Relaxed structures from a DFT study of Re on Ru's site at the I2 stacking fault on (0001) in Ru (P63/mmc)

They can include metastable forms and reference structures, such as a clean host or a free molecule. Learned potentials proposed many of the starting structures, and made any amorphous part.

A guest at one site (ReRu143), relaxed in r2SCAN:
144
Lattice="8.1128 -4.6839 0 0 9.3679 0 -1.3521 -0.7807 25.6536" pbc="T T T"
Ru 6.762 -3.902 2.088
Ru 2.705 -1.561 2.089
Ru 5.41 -1.561 2.087
Ru 1.354 0.781 2.089
Ru 4.058 0.782 2.089
Ru 6.762 0.782 2.088
Ru 0 3.123 2.089
Ru 2.706 3.123 2.089
Ru 5.41 3.123 2.087
Ru 1.354 5.466 2.087
Ru 4.058 5.465 2.088
Ru 0.002 7.807 2.088
Ru 4.061 -2.341 4.22
Ru 6.764 -2.34 4.221
Ru 0.004 0.002 4.222
Ru 2.708 0.002 4.222
Ru 5.413 0.002 4.221
Ru 1.356 2.344 4.222
Ru 4.06 2.344 4.221
Ru 6.764 2.343 4.221
Ru 0.003 4.687 4.22
Ru 2.708 4.687 4.221
Ru 5.411 4.686 4.221
Ru 1.356 7.028 4.221
Ru 6.759 -3.9 6.357
Ru 2.703 -1.565 6.358
Ru 5.408 -1.561 6.36
Ru 1.352 0.781 6.362
Ru 4.059 0.784 6.358
Ru 6.761 0.781 6.36
Ru -0.004 3.123 6.358
Ru 2.708 3.123 6.358
Ru 5.409 3.123 6.36
Ru 1.352 5.464 6.36
Ru 4.056 5.465 6.36
Ru 0.002 7.803 6.357
Ru 4.058 -2.341 8.473
Ru 6.761 -2.34 8.474
Ru 0.001 0.001 8.473
Ru 2.706 0.001 8.474
Ru 5.41 0.001 8.473
Ru 1.354 2.343 8.474
Ru 4.059 2.344 8.474
Ru 6.763 2.343 8.473
Ru 0.002 4.685 8.473
Ru 2.706 4.685 8.473
Ru 5.411 4.685 8.473
Ru 1.354 7.026 8.474
Ru 6.754 -3.906 10.609
Ru 2.692 -1.565 10.608
Ru 5.4 -1.566 10.606
Re 1.342 0.775 10.611
Ru 4.045 0.777 10.608
Ru 6.751 0.776 10.609
Ru -0.01 3.114 10.608
Ru 2.695 3.114 10.608
Ru 5.399 3.117 10.607
Ru 1.343 5.459 10.606
Ru 4.047 5.459 10.609
Ru -0.006 7.802 10.609
Ru 5.42 -3.114 12.838
Ru 1.363 -0.774 12.836
Ru 4.067 -0.776 12.841
Ru 6.768 -0.778 12.837
Ru 0.011 1.567 12.836
Ru 2.711 1.565 12.836
Ru 5.417 1.57 12.837
Ru 1.361 3.91 12.841
Ru 4.068 3.906 12.837
Ru 6.768 3.907 12.842
Ru 0.013 6.251 12.838
Ru 2.711 6.25 12.837
Ru 4.053 -2.344 14.971
Ru 6.757 -2.343 14.975
Ru -0.002 -0.001 14.974
Ru 2.703 -0.001 14.975
Ru 5.407 0 14.971
Ru 1.35 2.341 14.975
Ru 4.055 2.341 14.975
Ru 6.76 2.34 14.971
Ru -0.003 4.682 14.971
Ru 2.703 4.682 14.971
Ru 5.406 4.684 14.971
Ru 1.35 7.023 14.975
Ru 5.407 -3.123 17.083
Ru 1.351 -0.781 17.084
Ru 4.056 -0.781 17.084
Ru 6.76 -0.78 17.083
Ru -0.001 1.561 17.084
Ru 2.704 1.561 17.085
Ru 5.409 1.561 17.083
Ru 1.352 3.903 17.084
Ru 4.057 3.903 17.083
Ru 6.761 3.903 17.083
Ru -0.001 6.244 17.083
Ru 2.704 6.244 17.083
Ru 4.053 -2.344 19.222
Ru 6.757 -2.344 19.223
Ru -0.004 -0.002 19.222
Ru 2.701 -0.002 19.222
Ru 5.405 -0.002 19.222
Ru 1.348 2.34 19.222
Ru 4.053 2.34 19.223
Ru 6.757 2.34 19.222
Ru -0.004 4.682 19.222
Ru 2.701 4.682 19.222
Ru 5.405 4.682 19.222
Ru 1.348 7.024 19.223
Ru 5.407 -3.123 21.356
Ru 1.351 -0.781 21.356
Ru 4.055 -0.781 21.356
Ru 6.759 -0.781 21.356
Ru -0.001 1.561 21.356
Ru 2.703 1.561 21.356
Ru 5.407 1.56 21.356
Ru 1.351 3.903 21.356
Ru 4.055 3.902 21.356
Ru 6.759 3.903 21.357
Ru -0.001 6.244 21.356
Ru 2.703 6.244 21.356
Ru 4.054 -2.343 23.484
Ru 6.758 -2.343 23.485
Ru -0.002 -0.001 23.482
Ru 2.702 -0.001 23.484
Ru 5.406 -0.001 23.485
Ru 1.35 2.34 23.484
Ru 4.054 2.341 23.485
Ru 6.759 2.341 23.484
Ru -0.002 4.683 23.484
Ru 2.702 4.682 23.485
Ru 5.406 4.683 23.484
Ru 1.35 7.025 23.485
Ru 2.706 -3.121 25.612
Ru 5.411 -3.121 25.612
Ru -1.349 -0.779 25.614
Ru 1.354 -0.779 25.613
Ru 4.058 -0.779 25.613
Ru 0.002 1.562 25.613
Ru 2.707 1.563 25.612
Ru 5.411 1.563 25.612
Ru -1.35 3.905 25.612
Ru 1.355 3.904 25.613
Ru 4.059 3.905 25.612
Ru 0.002 6.247 25.612

A guest at one site (ReRu143), relaxed in r2SCAN:
144
Lattice="8.1128 -4.6839 0 0 9.3679 0 -1.3521 -0.7807 25.6536" pbc="T T T"
Ru 6.762 -3.903 2.089
Ru 2.705 -1.56 2.086
Ru 5.409 -1.56 2.086
Ru 1.353 0.781 2.089
Ru 4.058 0.781 2.086
Ru 6.762 0.781 2.086
Ru 0.001 3.123 2.086
Ru 2.706 3.124 2.086
Ru 5.41 3.123 2.086
Ru 1.354 5.465 2.086
Ru 4.057 5.465 2.086
Ru 0.001 7.807 2.089
Ru 4.061 -2.34 4.22
Ru 6.767 -2.336 4.217
Ru 0.003 0.002 4.226
Ru 2.71 -0.002 4.217
Ru 5.412 0.002 4.221
Ru 1.354 2.348 4.217
Ru 4.06 2.344 4.22
Ru 6.76 2.344 4.217
Ru 0.004 4.687 4.22
Ru 2.708 4.686 4.221
Ru 5.41 4.682 4.217
Ru 1.36 7.028 4.217
Ru 6.759 -3.901 6.365
Ru 2.706 -1.562 6.36
Ru 5.409 -1.562 6.361
Ru 1.355 0.782 6.364
Ru 4.056 0.781 6.361
Ru 6.762 0.781 6.36
Ru 0 3.124 6.36
Ru 2.704 3.122 6.361
Ru 5.408 3.122 6.359
Ru 1.352 5.465 6.361
Ru 4.058 5.465 6.36
Ru 0.001 7.804 6.365
Ru 4.058 -2.341 8.473
Ru 6.767 -2.337 8.475
Re 0.002 0.001 8.479
Ru 2.708 -0.005 8.475
Ru 5.41 0.001 8.474
Ru 1.349 2.348 8.475
Ru 4.059 2.343 8.473
Ru 6.756 2.344 8.475
Ru 0.002 4.684 8.473
Ru 2.706 4.685 8.474
Ru 5.408 4.679 8.475
Ru 1.36 7.029 8.475
Ru 6.75 -3.909 10.607
Ru 2.694 -1.566 10.613
Ru 5.397 -1.566 10.606
Ru 1.344 0.776 10.608
Ru 4.048 0.776 10.606
Ru 6.752 0.774 10.606
Ru -0.01 3.116 10.613
Ru 2.696 3.118 10.606
Ru 5.401 3.118 10.613
Ru 1.342 5.457 10.606
Ru 4.046 5.46 10.606
Ru -0.01 7.8 10.607
Ru 5.412 -3.112 12.844
Ru 1.36 -0.775 12.839
Ru 4.065 -0.774 12.84
Ru 6.77 -0.777 12.84
Ru 0.009 1.565 12.839
Ru 2.72 1.57 12.843
Ru 5.421 1.568 12.841
Ru 1.363 3.907 12.84
Ru 4.068 3.91 12.841
Ru 6.772 3.91 12.838
Ru 0.011 6.244 12.844
Ru 2.712 6.252 12.84
Ru 4.055 -2.343 14.97
Ru 6.759 -2.343 14.972
Ru -0.002 -0.001 14.971
Ru 2.703 -0.001 14.972
Ru 5.407 -0.001 14.972
Ru 1.35 2.341 14.972
Ru 4.054 2.341 14.969
Ru 6.759 2.341 14.972
Ru -0.002 4.684 14.97
Ru 2.702 4.683 14.972
Ru 5.407 4.683 14.972
Ru 1.35 7.025 14.972
Ru 5.408 -3.123 17.084
Ru 1.352 -0.781 17.084
Ru 4.056 -0.78 17.083
Ru 6.76 -0.781 17.083
Ru 0 1.561 17.084
Ru 2.703 1.561 17.083
Ru 5.409 1.561 17.084
Ru 1.352 3.903 17.083
Ru 4.056 3.903 17.084
Ru 6.76 3.903 17.083
Ru -0.001 6.245 17.084
Ru 2.704 6.245 17.083
Ru 4.052 -2.344 19.221
Ru 6.757 -2.345 19.222
Ru -0.004 -0.002 19.222
Ru 2.701 -0.002 19.222
Ru 5.405 -0.002 19.223
Ru 1.349 2.34 19.222
Ru 4.053 2.34 19.222
Ru 6.757 2.339 19.223
Ru -0.003 4.681 19.221
Ru 2.7 4.682 19.223
Ru 5.405 4.682 19.223
Ru 1.348 7.024 19.222
Ru 5.407 -3.123 21.355
Ru 1.351 -0.782 21.355
Ru 4.055 -0.782 21.355
Ru 6.76 -0.781 21.355
Ru -0.002 1.561 21.355
Ru 2.703 1.561 21.355
Ru 5.407 1.561 21.355
Ru 1.351 3.902 21.355
Ru 4.055 3.902 21.355
Ru 6.759 3.902 21.353
Ru -0.001 6.244 21.355
Ru 2.703 6.245 21.355
Ru 4.054 -2.343 23.483
Ru 6.758 -2.344 23.483
Ru -0.003 -0.002 23.484
Ru 2.702 -0.001 23.484
Ru 5.406 -0.001 23.484
Ru 1.35 2.34 23.484
Ru 4.054 2.341 23.483
Ru 6.759 2.341 23.484
Ru -0.002 4.683 23.483
Ru 2.702 4.683 23.484
Ru 5.407 4.682 23.484
Ru 1.349 7.025 23.483
Ru 2.707 -3.121 25.611
Ru 5.411 -3.121 25.613
Ru -1.35 -0.779 25.615
Ru 1.354 -0.78 25.613
Ru 4.059 -0.779 25.612
Ru 0.002 1.563 25.613
Ru 2.706 1.563 25.611
Ru 5.41 1.563 25.613
Ru -1.35 3.905 25.611
Ru 1.354 3.904 25.612
Ru 4.059 3.904 25.613
Ru 0.003 6.247 25.613

A guest at one site (ReRu143), relaxed in r2SCAN:
144
Lattice="8.1128 -4.6839 0 0 9.3679 0 -1.3521 -0.7807 25.6536" pbc="T T T"
Ru 6.76 -3.899 2.084
Ru 2.704 -1.563 2.083
Ru 5.409 -1.56 2.086
Ru 1.354 0.782 2.093
Ru 4.06 0.785 2.084
Ru 6.762 0.782 2.087
Ru -0.002 3.124 2.083
Ru 2.709 3.124 2.084
Ru 5.411 3.124 2.086
Ru 1.354 5.465 2.086
Ru 4.058 5.465 2.087
Ru 0.004 7.804 2.084
Ru 4.06 -2.338 4.222
Ru 6.763 -2.338 4.219
Ru 0.002 0.001 4.223
Ru 2.711 0.001 4.223
Ru 5.411 0.002 4.222
Ru 1.356 2.347 4.223
Ru 4.063 2.346 4.219
Ru 6.765 2.346 4.222
Ru 0.005 4.685 4.222
Ru 2.707 4.685 4.222
Ru 5.414 4.686 4.222
Ru 1.357 7.026 4.219
Ru 6.76 -3.896 6.361
Ru 2.7 -1.565 6.361
Ru 5.41 -1.561 6.362
Re 1.353 0.781 6.365
Ru 4.059 0.788 6.361
Ru 6.762 0.781 6.363
Ru -0.006 3.12 6.361
Ru 2.712 3.121 6.361
Ru 5.409 3.123 6.362
Ru 1.353 5.466 6.362
Ru 4.057 5.465 6.363
Ru 0.006 7.803 6.361
Ru 4.058 -2.339 8.475
Ru 6.762 -2.34 8.478
Ru -0.002 -0.001 8.474
Ru 2.71 -0.001 8.473
Ru 5.409 0.001 8.475
Ru 1.354 2.348 8.473
Ru 4.06 2.344 8.479
Ru 6.764 2.345 8.475
Ru 0.003 4.684 8.475
Ru 2.705 4.684 8.475
Ru 5.413 4.685 8.475
Ru 1.354 7.026 8.478
Ru 6.747 -3.907 10.616
Ru 2.694 -1.571 10.615
Ru 5.398 -1.567 10.608
Ru 1.343 0.775 10.597
Ru 4.05 0.777 10.616
Ru 6.751 0.775 10.609
Ru -0.014 3.119 10.615
Ru 2.698 3.119 10.616
Ru 5.399 3.117 10.608
Ru 1.342 5.458 10.608
Ru 4.047 5.459 10.609
Ru -0.01 7.797 10.616
Ru 5.419 -3.118 12.838
Ru 1.361 -0.774 12.839
Ru 4.066 -0.775 12.839
Ru 6.771 -0.775 12.838
Ru 0.01 1.566 12.839
Ru 2.713 1.566 12.84
Ru 5.417 1.565 12.837
Ru 1.362 3.908 12.839
Ru 4.064 3.909 12.837
Ru 6.773 3.91 12.839
Ru 0.009 6.252 12.838
Ru 2.715 6.252 12.838
Ru 4.054 -2.343 14.971
Ru 6.758 -2.343 14.971
Ru -0.002 -0.001 14.972
Ru 2.702 -0.001 14.972
Ru 5.407 -0.001 14.971
Ru 1.35 2.34 14.972
Ru 4.054 2.341 14.971
Ru 6.759 2.34 14.971
Ru -0.002 4.683 14.971
Ru 2.703 4.683 14.971
Ru 5.406 4.683 14.971
Ru 1.35 7.025 14.971
Ru 5.408 -3.123 17.083
Ru 1.352 -0.781 17.084
Ru 4.056 -0.781 17.083
Ru 6.76 -0.781 17.083
Ru -0.001 1.561 17.084
Ru 2.704 1.561 17.083
Ru 5.408 1.561 17.083
Ru 1.351 3.903 17.083
Ru 4.056 3.903 17.083
Ru 6.76 3.903 17.083
Ru -0.001 6.245 17.083
Ru 2.703 6.244 17.083
Ru 4.052 -2.344 19.221
Ru 6.756 -2.344 19.221
Ru -0.004 -0.002 19.22
Ru 2.7 -0.002 19.221
Ru 5.404 -0.002 19.222
Ru 1.348 2.339 19.221
Ru 4.052 2.34 19.221
Ru 6.757 2.34 19.221
Ru -0.004 4.681 19.221
Ru 2.7 4.681 19.222
Ru 5.405 4.682 19.221
Ru 1.348 7.023 19.221
Ru 5.407 -3.124 21.354
Ru 1.35 -0.782 21.355
Ru 4.055 -0.782 21.354
Ru 6.759 -0.782 21.354
Ru -0.002 1.56 21.355
Ru 2.703 1.56 21.354
Ru 5.407 1.56 21.354
Ru 1.35 3.902 21.354
Ru 4.055 3.902 21.354
Ru 6.759 3.903 21.355
Ru -0.002 6.244 21.354
Ru 2.703 6.244 21.354
Ru 4.054 -2.343 23.483
Ru 6.758 -2.344 23.484
Ru -0.002 -0.001 23.485
Ru 2.702 -0.001 23.484
Ru 5.406 -0.001 23.483
Ru 1.35 2.34 23.484
Ru 4.054 2.341 23.483
Ru 6.759 2.34 23.484
Ru -0.002 4.682 23.483
Ru 2.702 4.683 23.483
Ru 5.406 4.683 23.484
Ru 1.349 7.024 23.484
Ru 2.707 -3.122 25.61
Ru 5.411 -3.121 25.611
Ru -1.349 -0.779 25.613
Ru 1.354 -0.779 25.613
Ru 4.059 -0.779 25.611
Ru 0.002 1.563 25.613
Ru 2.707 1.563 25.611
Ru 5.411 1.562 25.61
Ru -1.35 3.905 25.61
Ru 1.355 3.905 25.611
Ru 4.058 3.905 25.61
Ru 0.002 6.247 25.611

A guest at one site (ReRu143), relaxed in r2SCAN:
144
Lattice="8.1128 -4.6839 0 0 9.3679 0 -1.3521 -0.7807 25.6536" pbc="T T T"
Ru 6.76 -3.896 2.089
Ru 2.701 -1.566 2.089
Ru 5.41 -1.561 2.089
Re 1.353 0.781 2.089
Ru 4.06 0.788 2.089
Ru 6.762 0.782 2.089
Ru -0.005 3.122 2.089
Ru 2.713 3.122 2.089
Ru 5.41 3.123 2.089
Ru 1.354 5.466 2.089
Ru 4.058 5.465 2.089
Ru 0.006 7.802 2.089
Ru 4.06 -2.339 4.224
Ru 6.763 -2.338 4.226
Ru 0.002 0.001 4.221
Ru 2.71 0.001 4.22
Ru 5.411 0.002 4.224
Ru 1.356 2.347 4.22
Ru 4.062 2.345 4.226
Ru 6.765 2.345 4.224
Ru 0.005 4.686 4.224
Ru 2.707 4.686 4.224
Ru 5.414 4.686 4.224
Ru 1.356 7.026 4.226
Ru 6.76 -3.9 6.367
Ru 2.703 -1.564 6.367
Ru 5.408 -1.56 6.364
Ru 1.353 0.781 6.358
Ru 4.058 0.784 6.367
Ru 6.761 0.781 6.364
Ru -0.003 3.122 6.367
Ru 2.708 3.123 6.367
Ru 5.41 3.123 6.364
Ru 1.353 5.464 6.364
Ru 4.057 5.465 6.364
Ru 0.002 7.804 6.367
Ru 4.059 -2.341 8.477
Ru 6.763 -2.341 8.477
Ru 0.002 0.001 8.475
Ru 2.706 0.001 8.475
Ru 5.411 0.001 8.477
Ru 1.354 2.343 8.475
Ru 4.058 2.343 8.477
Ru 6.762 2.343 8.477
Ru 0.002 4.686 8.477
Ru 2.706 4.686 8.477
Ru 5.41 4.685 8.477
Ru 1.354 7.027 8.477
Ru 6.751 -3.908 10.608
Ru 2.694 -1.568 10.608
Ru 5.398 -1.566 10.609
Ru 1.342 0.775 10.605
Ru 4.047 0.775 10.608
Ru 6.751 0.775 10.609
Ru -0.011 3.117 10.608
Ru 2.695 3.117 10.608
Ru 5.399 3.117 10.609
Ru 1.342 5.458 10.609
Ru 4.047 5.459 10.609
Ru -0.009 7.8 10.608
Ru 5.419 -3.116 12.838
Ru 1.362 -0.775 12.838
Ru 4.067 -0.776 12.838
Ru 6.77 -0.775 12.838
Ru 0.01 1.567 12.838
Ru 2.714 1.567 12.837
Ru 5.418 1.567 12.838
Ru 1.362 3.91 12.838
Ru 4.066 3.908 12.838
Ru 6.771 3.909 12.838
Ru 0.011 6.251 12.838
Ru 2.714 6.251 12.838
Ru 4.054 -2.343 14.97
Ru 6.759 -2.343 14.97
Ru -0.002 -0.001 14.968
Ru 2.702 -0.001 14.97
Ru 5.406 -0.001 14.97
Ru 1.35 2.341 14.97
Ru 4.055 2.341 14.97
Ru 6.759 2.341 14.97
Ru -0.002 4.683 14.97
Ru 2.702 4.683 14.97
Ru 5.407 4.683 14.97
Ru 1.35 7.025 14.97
Ru 5.408 -3.123 17.081
Ru 1.351 -0.781 17.083
Ru 4.056 -0.781 17.082
Ru 6.76 -0.781 17.081
Ru -0.001 1.56 17.083
Ru 2.704 1.561 17.082
Ru 5.408 1.561 17.082
Ru 1.352 3.903 17.082
Ru 4.056 3.903 17.082
Ru 6.761 3.903 17.082
Ru -0.001 6.245 17.081
Ru 2.704 6.245 17.081
Ru 4.052 -2.344 19.219
Ru 6.756 -2.344 19.221
Ru -0.004 -0.002 19.222
Ru 2.7 -0.001 19.221
Ru 5.405 -0.002 19.22
Ru 1.349 2.339 19.221
Ru 4.053 2.34 19.22
Ru 6.758 2.339 19.221
Ru -0.004 4.682 19.219
Ru 2.7 4.682 19.22
Ru 5.405 4.682 19.221
Ru 1.348 7.023 19.221
Ru 5.407 -3.123 21.353
Ru 1.351 -0.781 21.354
Ru 4.056 -0.781 21.353
Ru 6.759 -0.781 21.352
Ru -0.001 1.56 21.354
Ru 2.703 1.56 21.353
Ru 5.407 1.56 21.353
Ru 1.351 3.903 21.353
Ru 4.054 3.903 21.353
Ru 6.759 3.902 21.355
Ru -0.002 6.244 21.353
Ru 2.703 6.244 21.352
Ru 4.053 -2.343 23.482
Ru 6.755 -2.344 23.479
Ru -0.002 -0.001 23.487
Ru 2.704 0.002 23.48
Ru 5.406 -0.001 23.482
Ru 1.353 2.34 23.48
Ru 4.055 2.341 23.482
Ru 6.761 2.337 23.48
Ru -0.002 4.682 23.482
Ru 2.702 4.683 23.482
Ru 5.405 4.686 23.48
Ru 1.348 7.021 23.479
Ru 2.707 -3.12 25.612
Ru 5.409 -3.12 25.61
Ru 1.356 -0.781 25.615
Ru 4.058 -0.78 25.612
Ru 0.002 1.565 25.615
Ru 2.709 1.564 25.61
Ru 5.411 1.564 25.612
Ru -1.349 3.904 25.612
Ru 1.354 3.904 25.612
Ru 4.06 3.904 25.612
Ru 6.761 3.904 25.615
Ru 0.003 6.244 25.61

A guest at one site (ReRu143), relaxed in r2SCAN:
144
Lattice="8.1128 -4.6839 0 0 9.3679 0 -1.3521 -0.7807 25.6536" pbc="T T T"
Ru 6.759 -3.901 2.088
Ru 2.708 -1.562 2.092
Ru 5.41 -1.562 2.09
Ru 1.356 0.783 2.088
Ru 4.056 0.782 2.09
Ru 6.763 0.782 2.09
Ru 0.001 3.126 2.092
Ru 2.705 3.122 2.09
Ru 5.408 3.122 2.092
Ru 1.352 5.466 2.09
Ru 4.059 5.466 2.09
Ru 0.001 7.804 2.088
Ru 4.061 -2.34 4.225
Ru 6.767 -2.336 4.228
Ru 0.004 0.002 4.218
Ru 2.71 -0.002 4.228
Ru 5.412 0.002 4.225
Ru 1.354 2.348 4.228
Ru 4.06 2.344 4.225
Ru 6.76 2.344 4.228
Ru 0.004 4.687 4.225
Ru 2.708 4.686 4.225
Ru 5.41 4.683 4.228
Ru 1.36 7.028 4.228
Ru 6.761 -3.903 6.362
Ru 2.704 -1.561 6.364
Ru 5.409 -1.56 6.364
Ru 1.352 0.781 6.362
Ru 4.057 0.781 6.364
Ru 6.761 0.78 6.364
Ru 0 3.123 6.364
Ru 2.705 3.123 6.364
Ru 5.409 3.123 6.364
Ru 1.353 5.464 6.364
Ru 4.056 5.465 6.364
Ru 0.001 7.807 6.362
Ru 4.058 -2.341 8.476
Ru 6.763 -2.34 8.475
Ru 0.002 0.001 8.474
Ru 2.706 0 8.475
Ru 5.41 0.001 8.476
Ru 1.353 2.343 8.475
Ru 4.058 2.343 8.476
Ru 6.762 2.343 8.475
Ru 0.002 4.685 8.476
Ru 2.706 4.685 8.476
Ru 5.41 4.684 8.475
Ru 1.355 7.027 8.475
Ru 6.751 -3.909 10.607
Ru 2.694 -1.567 10.609
Ru 5.399 -1.567 10.608
Ru 1.342 0.775 10.607
Ru 4.047 0.776 10.608
Ru 6.751 0.775 10.608
Ru -0.01 3.117 10.609
Ru 2.695 3.117 10.608
Ru 5.4 3.117 10.609
Ru 1.342 5.459 10.608
Ru 4.047 5.459 10.608
Ru -0.009 7.801 10.607
Ru 5.418 -3.116 12.837
Ru 1.362 -0.776 12.837
Ru 4.066 -0.775 12.837
Ru 6.77 -0.776 12.837
Ru 0.009 1.567 12.837
Ru 2.714 1.567 12.837
Ru 5.418 1.567 12.837
Ru 1.361 3.909 12.837
Ru 4.066 3.908 12.837
Ru 6.77 3.909 12.836
Ru 0.01 6.25 12.837
Ru 2.713 6.251 12.837
Ru 4.054 -2.343 14.969
Ru 6.759 -2.343 14.969
Ru -0.003 -0.001 14.97
Ru 2.702 -0.001 14.969
Ru 5.407 -0.001 14.969
Ru 1.35 2.34 14.969
Ru 4.054 2.341 14.969
Ru 6.759 2.341 14.97
Ru -0.002 4.683 14.969
Ru 2.703 4.683 14.969
Ru 5.407 4.683 14.97
Ru 1.35 7.025 14.969
Ru 5.408 -3.123 17.082
Ru 1.352 -0.782 17.082
Ru 4.056 -0.781 17.081
Ru 6.76 -0.781 17.081
Ru -0.001 1.561 17.082
Ru 2.704 1.561 17.081
Ru 5.408 1.561 17.082
Ru 1.352 3.903 17.081
Ru 4.056 3.902 17.082
Ru 6.76 3.903 17.084
Ru 0 6.245 17.082
Ru 2.704 6.245 17.081
Ru 4.052 -2.343 19.218
Ru 6.757 -2.344 19.219
Ru -0.004 -0.002 19.222
Ru 2.701 -0.002 19.218
Ru 5.405 -0.003 19.219
Ru 1.349 2.34 19.218
Ru 4.053 2.34 19.219
Ru 6.757 2.34 19.221
Ru -0.003 4.681 19.218
Ru 2.7 4.682 19.219
Ru 5.405 4.682 19.221
Ru 1.348 7.024 19.219
Ru 5.409 -3.12 21.35
Ru 1.353 -0.785 21.35
Ru -0.003 1.564 21.35
Ru 0.002 6.244 21.35
Ru 4.055 -0.781 21.353
Ru 6.76 -0.78 21.353
Ru 2.702 1.56 21.353
Ru 5.404 1.56 21.35
Ru 1.351 3.903 21.353
Ru 4.053 3.9 21.35
Ru 6.759 3.903 21.359
Ru 2.704 6.244 21.353
Ru 4.055 -2.345 23.483
Ru 6.758 -2.341 23.481
Ru 0 0 23.485
Ru 2.701 -0.001 23.484
Ru 5.407 0 23.484
Ru 1.35 2.339 23.484
Ru 4.052 2.339 23.481
Ru 6.759 2.338 23.486
Ru -0.003 4.684 23.483
Ru 2.703 4.683 23.484
Ru 5.404 4.684 23.486
Ru 1.352 7.023 23.481
Ru 2.706 -3.121 25.613
Ru 5.416 -3.117 25.613
Re -1.35 -0.779 25.615
Ru 1.356 -0.786 25.613
Ru 4.059 -0.779 25.613
Ru -0.003 1.568 25.613
Ru 2.707 1.563 25.613
Ru 5.404 1.565 25.613
Ru -1.35 3.904 25.613
Ru 1.355 3.905 25.613
Ru 4.057 3.898 25.613
Ru 0.009 6.249 25.613
